Relaxed surfaces of NiCu2Zn3 (P4/mmm)

Miller indices refer to the conventional cell with roughly a = 2.8 Å, c = 9.2 Å. A slab's termination, or an adsorbate's site, needn't be the most stable one. Unless it was free, the lattice is the bulk crystal's, which may come from another functional.

A (103) slab (8 Cu, 4 Ni and 12 Zn atoms), relaxed in RPBE:
24
Lattice="2.9551 0 0 0 12.6696 0 0 0 20.582" pbc="T T F"
Zn 1.478 4.215 6.847
Zn 1.478 12.553 6.862
Zn 1.478 8.537 7.072
Cu 0 2.078 7.194
Cu 0 6.36 7.221
Ni 0 10.562 7.39
Cu 0 4.306 9.04
Cu 0 0.054 9.051
Ni 0 8.504 9.178
Zn 1.478 2.187 9.341
Zn 1.478 6.448 9.338
Zn 1.478 10.597 9.392
Zn 1.478 0.144 11.241
Zn 1.478 4.403 11.19
Zn 1.478 8.553 11.244
Ni 0 6.496 11.404
Cu 0 2.276 11.531
Cu 0 10.694 11.542
Ni 0 4.438 13.192
Cu 0 0.253 13.388
Cu 0 8.64 13.361
Zn 1.478 6.463 13.51
Zn 1.478 2.447 13.72
Zn 1.478 10.785 13.735

A (103) slab with H added as an adsorbate (16 Cu, 1 H, 8 Ni and 24 Zn atoms), relaxed in RPBE with the first 24 atoms held:
49
Lattice="5.9102 0 0 0 12.6696 0 0 0 20.582" pbc="T T F"
Zn 1.478 4.215 5.597
Zn 4.433 4.215 5.597
Zn 1.478 12.553 5.612
Zn 4.433 12.553 5.612
Zn 1.478 8.537 5.822
Zn 4.433 8.537 5.822
Cu 0 2.078 5.944
Cu 2.955 2.078 5.944
Cu 0 6.36 5.971
Cu 2.955 6.36 5.971
Ni 0 10.562 6.14
Ni 2.955 10.562 6.14
Cu 0 0.054 7.801
Cu 2.955 0.054 7.801
Cu 0 4.306 7.79
Cu 2.955 4.306 7.79
Ni 0 8.504 7.928
Ni 2.955 8.504 7.928
Zn 1.478 2.187 8.091
Zn 4.433 2.187 8.091
Zn 1.478 6.448 8.088
Zn 4.433 6.448 8.088
Zn 1.478 10.597 8.142
Zn 4.433 10.597 8.142
Zn 1.478 4.41 9.917
Zn 1.478 0.131 9.996
Zn 4.433 0.142 9.993
Zn 4.433 4.409 10.028
Zn 1.478 8.563 9.998
Zn 4.433 8.557 9.985
Ni 0.006 6.506 10.137
Ni 2.949 6.506 10.137
Cu 0.011 2.28 10.258
Cu 2.944 2.28 10.258
Cu -0.001 10.696 10.293
Cu 2.956 10.696 10.293
Ni 0.119 4.421 12.015
Ni 2.837 4.421 12.015
Cu 2.973 0.246 12.142
Cu 5.893 0.246 12.142
Cu 2.984 8.64 12.103
Cu 5.881 8.64 12.103
Zn 4.433 6.409 12.224
Zn 1.478 6.529 12.237
Zn 4.433 2.453 12.427
Zn 1.478 2.316 12.463
Zn 1.478 10.788 12.47
Zn 4.433 10.797 12.469
H 1.478 4.338 13.015

A (103) slab with H added as an adsorbate (16 Cu, 1 H, 8 Ni and 24 Zn atoms), relaxed in RPBE with the first 24 atoms held:
49
Lattice="5.9102 0 0 0 12.6696 0 0 0 20.582" pbc="T T F"
Zn 1.478 4.215 5.597
Zn 4.433 4.215 5.597
Zn 1.478 12.553 5.612
Zn 4.433 12.553 5.612
Zn 1.478 8.537 5.822
Zn 4.433 8.537 5.822
Cu 0 2.078 5.944
Cu 2.955 2.078 5.944
Cu 0 6.36 5.971
Cu 2.955 6.36 5.971
Ni 0 10.562 6.14
Ni 2.955 10.562 6.14
Cu 0 0.054 7.801
Cu 2.955 0.054 7.801
Cu 0 4.306 7.79
Cu 2.955 4.306 7.79
Ni 0 8.504 7.928
Ni 2.955 8.504 7.928
Zn 1.478 2.187 8.091
Zn 4.433 2.187 8.091
Zn 1.478 6.448 8.088
Zn 4.433 6.448 8.088
Zn 1.478 10.597 8.142
Zn 4.433 10.597 8.142
Zn 1.457 4.404 9.94
Zn 4.455 4.402 9.942
Zn 1.497 0.137 10.001
Zn 4.413 0.139 9.998
Zn 1.475 8.554 9.999
Zn 4.435 8.553 9.996
Cu 0.001 2.25 10.244
Ni 0 6.482 10.164
Ni 2.955 6.5 10.155
Cu 2.952 2.313 10.277
Cu 2.956 10.691 10.287
Cu 5.909 10.705 10.29
Ni 2.956 4.502 11.917
Ni 0.005 4.477 12.007
Cu 5.907 0.293 12.113
Cu 2.959 8.694 12.112
Cu 5.907 8.703 12.116
Cu 2.956 0.325 12.178
Zn 1.475 6.524 12.256
Zn 4.437 6.521 12.258
Zn 4.411 2.482 12.45
Zn 1.498 2.479 12.454
Zn 1.485 10.852 12.464
Zn 4.424 10.853 12.467
H 0.043 3.609 13.31

A (103) slab with CH3 added as an adsorbate (1 C, 16 Cu, 3 H, 8 Ni and 24 Zn atoms), relaxed in RPBE with the first 24 atoms held:
52
Lattice="5.9102 0 0 0 12.6696 0 0 0 20.582" pbc="T T F"
Zn 1.478 4.215 5.597
Zn 4.433 4.215 5.597
Zn 1.478 12.553 5.612
Zn 4.433 12.553 5.612
Zn 1.478 8.537 5.822
Zn 4.433 8.537 5.822
Cu 0 2.078 5.944
Cu 2.955 2.078 5.944
Cu 0 6.36 5.971
Cu 2.955 6.36 5.971
Ni 0 10.562 6.14
Ni 2.955 10.562 6.14
Cu 0 0.054 7.801
Cu 2.955 0.054 7.801
Cu 0 4.306 7.79
Cu 2.955 4.306 7.79
Ni 0 8.504 7.928
Ni 2.955 8.504 7.928
Zn 1.478 2.187 8.091
Zn 4.433 2.187 8.091
Zn 1.478 6.448 8.088
Zn 4.433 6.448 8.088
Zn 1.478 10.597 8.142
Zn 4.433 10.597 8.142
Zn 1.478 0.146 9.999
Zn 4.433 0.16 9.972
Zn 1.478 4.435 9.962
Zn 1.478 8.591 10.009
Zn 4.433 8.576 9.982
Zn 4.433 4.437 10.127
Ni 0 6.517 10.119
Ni 2.955 6.517 10.119
Cu 0.008 2.307 10.217
Cu 2.947 2.307 10.217
Cu 2.962 10.725 10.294
Cu 5.903 10.725 10.294
Cu 2.997 0.314 12.131
Cu 5.868 0.314 12.131
Ni 0.179 4.533 12.11
Ni 2.776 4.533 12.11
Cu 3.017 8.753 12.122
Cu 5.848 8.753 12.122
Zn 4.433 6.508 12.202
Zn 1.478 6.707 12.152
Zn 4.433 2.53 12.339
Zn 1.478 2.357 12.357
Zn 1.478 10.88 12.468
Zn 4.433 10.89 12.498
C 1.478 4.134 13.891
H 0.589 4.704 14.228
H 2.366 4.704 14.228
H 1.478 3.197 14.476

A (103) slab with CH3 added as an adsorbate (1 C, 16 Cu, 3 H, 8 Ni and 24 Zn atoms), relaxed in RPBE with the first 24 atoms held:
52
Lattice="5.9102 0 0 0 12.6696 0 0 0 20.582" pbc="T T F"
Zn 1.478 4.215 5.597
Zn 4.433 4.215 5.597
Zn 1.478 12.553 5.612
Zn 4.433 12.553 5.612
Zn 1.478 8.537 5.822
Zn 4.433 8.537 5.822
Cu 0 2.078 5.944
Cu 2.955 2.078 5.944
Cu 0 6.36 5.971
Cu 2.955 6.36 5.971
Ni 0 10.562 6.14
Ni 2.955 10.562 6.14
Cu 0 0.054 7.801
Cu 2.955 0.054 7.801
Cu 0 4.306 7.79
Cu 2.955 4.306 7.79
Ni 0 8.504 7.928
Ni 2.955 8.504 7.928
Zn 1.478 2.187 8.091
Zn 4.433 2.187 8.091
Zn 1.478 6.448 8.088
Zn 4.433 6.448 8.088
Zn 1.478 10.597 8.142
Zn 4.433 10.597 8.142
Zn 1.491 0.158 9.994
Zn 4.419 0.159 9.993
Zn 1.407 4.43 9.999
Zn 4.504 4.43 10.002
Zn 1.494 8.576 9.993
Zn 4.416 8.575 9.993
Ni 0 6.546 10.13
Ni 2.955 6.48 10.133
Cu 2.954 2.346 10.229
Cu 0 2.281 10.259
Cu 0 10.721 10.282
Cu 2.955 10.716 10.305
Ni 2.953 4.479 11.917
Cu 5.908 0.299 12.126
Cu 0 8.7 12.095
Cu 2.955 8.715 12.13
Cu 2.956 0.276 12.155
Zn 1.485 6.547 12.202
Zn 4.426 6.544 12.203
Ni 0.006 4.493 12.257
Zn 1.504 2.433 12.396
Zn 4.407 2.436 12.397
Zn 1.462 10.844 12.48
Zn 4.448 10.844 12.48
C 0.014 4.506 14.279
H 5.006 4.984 14.646
H 0.062 3.495 14.71
H 0.879 5.071 14.653
